Relaxed structures from a DFT study of a vacancy of Sn in free-standing monolayer SnS (puckered)

They can include metastable forms and reference structures, such as a clean host or a free molecule. Learned potentials proposed many of the starting structures, and made any amorphous part.

A slab (S50Sn49, charge -2), relaxed in rev-vdW-DF2:
99
Lattice="20.2639 0 0 0 21.2164 0 0 0 19" pbc="T T F"
Sn 12.158 0.027 8.042
Sn 0.088 4.14 8.03
Sn 3.961 4.137 8.033
Sn 12.158 8.54 8.05
Sn 8.097 12.767 8.033
Sn 12.159 12.808 8.035
Sn 16.22 12.768 8.033
Sn 12.157 16.94 7.999
Sn 8.078 17.048 8.041
Sn 16.239 17.051 8.042
Sn 8.097 21.209 8.032
Sn 16.22 21.207 8.034
Sn 0.066 0.122 8.132
Sn 3.992 0.116 8.128
S 2.023 2.331 8.074
Sn 8.067 4.262 8.062
Sn 12.159 4.291 8.053
Sn 16.249 4.263 8.061
Sn 0.012 8.472 8.059
Sn 4.04 8.473 8.059
Sn 8.079 8.531 8.063
Sn 16.238 8.533 8.065
Sn 0.01 12.783 8.059
Sn 4.042 12.781 8.059
Sn 0.004 17.062 8.058
Sn 4.049 17.06 8.056
S 6.077 2.435 8.421
S 18.24 2.436 8.42
S 10.132 2.502 8.407
S 14.185 2.501 8.407
S 2.026 6.683 8.427
S 6.072 6.721 8.416
S 10.128 6.741 8.407
S 14.19 6.742 8.408
S 18.243 6.722 8.418
S 2.026 10.982 8.421
S 6.058 10.973 8.414
S 10.101 10.965 8.392
S 14.216 10.965 8.393
S 18.258 10.975 8.415
S 10.158 15.143 8.368
S 14.157 15.143 8.366
S 2.026 15.236 8.414
S 6.059 15.237 8.399
S 18.26 15.237 8.399
S 6.161 19.37 8.384
S 10.155 19.442 8.395
S 14.162 19.44 8.396
S 18.157 19.369 8.386
S 2.027 19.469 8.431
S 8.133 0.339 10.593
S 16.185 0.341 10.594
S 12.158 0.372 10.596
S 0.01 4.512 10.612
S 4.041 4.51 10.614
S 8.102 4.604 10.615
S 12.159 4.627 10.611
S 16.215 4.604 10.615
S 0.007 8.844 10.617
S 4.045 8.844 10.617
S 8.096 8.858 10.62
S 12.159 8.879 10.605
S 16.22 8.86 10.621
S 12.158 13.044 10.587
S 0.004 13.122 10.615
S 4.049 13.122 10.615
S 8.081 13.109 10.589
S 16.236 13.111 10.589
S 16.135 17.249 10.589
S 8.18 17.253 10.588
S 12.157 17.292 10.558
S 0.009 17.368 10.614
S 4.044 17.366 10.613
S 4.164 0.186 10.682
S 20.151 0.184 10.686
Sn 10.114 14.913 10.94
Sn 14.204 14.917 10.938
Sn 5.995 2.078 10.992
Sn 10.12 2.145 10.965
Sn 14.196 2.146 10.965
Sn 18.321 2.079 10.991
Sn 2.026 6.238 10.992
Sn 5.999 6.322 10.972
Sn 18.316 6.323 10.974
Sn 10.107 6.41 10.967
Sn 14.21 6.409 10.967
Sn 2.026 10.627 10.978
Sn 6.069 10.635 10.975
Sn 18.248 10.635 10.975
Sn 10.131 10.686 10.955
Sn 14.185 10.687 10.957
Sn 2.027 14.929 10.973
Sn 6.077 14.94 10.961
Sn 18.241 14.941 10.961
Sn 10.114 19.074 10.955
Sn 14.2 19.072 10.955
Sn 2.027 19.223 11.001
Sn 5.991 19.265 10.967
Sn 18.324 19.266 10.968
